Relaxed point defects in TiSi2 (Cmcm)

Each is one defect in a periodic cell, named by the atoms that it adds and removes. Nearby atoms may have rearranged, and its site needn't be the most stable one. Unless it was free, the lattice is the bulk crystal's, which may come from another functional.

Pb in place of one Ti atom (PbSi36Ti17), relaxed in r2SCAN:
54
Lattice="5.2892 -6.7547 3.5666 5.2892 6.7547 3.5666 0 0 10.6998" pbc="T T T"
Ti 3.55 -1.396 2.672
Si 1.861 0.699 2.734
Si 3.526 3.37 2.701
Pb 5.289 -5.311 4.458
Si 3.404 -3.231 4.479
Si 1.776 -0.841 4.486
Si 5.289 -0.75 4.458
Ti 3.546 1.392 4.487
Si 5.289 3.385 4.458
Ti 7.028 -1.396 6.244
Si 8.718 0.699 6.183
Si 1.769 0.778 6.241
Si 5.305 0.811 6.244
Si 3.53 3.381 6.243
Si 7.052 3.37 6.216
Ti 5.287 5.349 6.25
Ti 3.539 -1.367 6.261
Si 5.281 -3.265 6.355
Ti 5.283 -5.366 8.023
Si 3.507 -3.387 8.037
Si 7.062 -3.392 8.042
Si 8.757 -0.898 8.03
Si 1.774 -0.828 8.002
Si 5.301 -0.772 8.031
Ti 3.558 1.397 8
Ti 7.047 1.421 8.029
Si 5.305 3.409 8.01
Si 5.289 -3.385 9.808
Ti 3.554 -1.409 9.793
Ti 7.025 -1.409 9.823
Si 1.868 0.702 9.752
Si 5.289 0.808 9.808
Si 3.546 3.382 9.777
Si 7.032 3.382 9.84
Ti 5.289 5.373 9.808
Si 8.711 0.702 9.865
Ti 5.295 -5.366 11.593
Si 3.517 -3.392 11.574
Si 7.071 -3.387 11.579
Si 1.822 -0.898 11.587
Si 5.278 -0.772 11.585
Si 8.804 -0.828 11.614
Ti 3.531 1.421 11.587
Ti 7.021 1.397 11.616
Si 5.273 3.409 11.606
Si 5.297 -3.265 13.261
Ti 7.04 -1.367 13.355
Si 5.274 0.811 13.372
Si 8.81 0.778 13.375
Si 7.048 3.381 13.373
Ti 5.292 5.349 13.367
Si 7.174 -3.231 15.137
Si 8.802 -0.841 15.13
Ti 7.032 1.392 15.129

Pb in place of one Si atom (PbSi35Ti18), relaxed in r2SCAN:
54
Lattice="5.2892 -6.7547 3.5666 5.2892 6.7547 3.5666 0 0 10.6998" pbc="T T T"
Si 3.421 3.372 2.565
Ti 3.526 -1.397 2.676
Si 1.756 0.79 2.678
Ti 5.289 -5.357 4.458
Si 3.558 -3.375 4.504
Si 1.77 -0.784 4.472
Si 5.289 -0.809 4.458
Ti 3.467 1.33 4.463
Pb 5.289 3.388 4.458
Si 5.32 -3.384 6.246
Ti 3.535 -1.402 6.248
Ti 7.052 -1.397 6.241
Si 5.293 0.748 6.244
Si 8.822 0.79 6.238
Si 1.755 0.793 6.25
Ti 5.288 5.426 6.315
Si 3.423 3.375 6.355
Si 7.158 3.372 6.351
Ti 5.296 -5.354 8.029
Si 3.565 -3.375 7.988
Si 7.066 -3.375 8.033
Si 1.772 -0.78 8.015
Si 5.295 -0.804 8.032
Si 8.818 -0.75 8.03
Ti 3.524 1.39 8.031
Ti 7.057 1.392 8.036
Si 5.292 3.38 8.025
Si 5.289 -3.382 9.808
Ti 3.529 -1.39 9.801
Ti 7.05 -1.39 9.815
Si 1.761 0.805 9.796
Si 5.289 0.786 9.808
Si 8.817 0.805 9.82
Si 3.53 3.378 9.803
Si 7.049 3.378 9.813
Ti 5.289 5.361 9.808
Ti 5.282 -5.354 11.587
Si 3.512 -3.375 11.583
Si 7.014 -3.375 11.629
Si 5.283 -0.804 11.584
Si 8.806 -0.78 11.601
Si 1.76 -0.75 11.586
Ti 3.521 1.392 11.581
Ti 7.054 1.39 11.585
Si 5.287 3.38 11.592
Si 7.155 3.375 13.261
Ti 5.291 5.426 13.301
Si 5.259 -3.384 13.37
Ti 7.044 -1.402 13.369
Si 5.285 0.748 13.372
Si 8.824 0.793 13.366
Si 7.021 -3.375 15.112
Si 8.808 -0.784 15.144
Ti 7.111 1.33 15.154
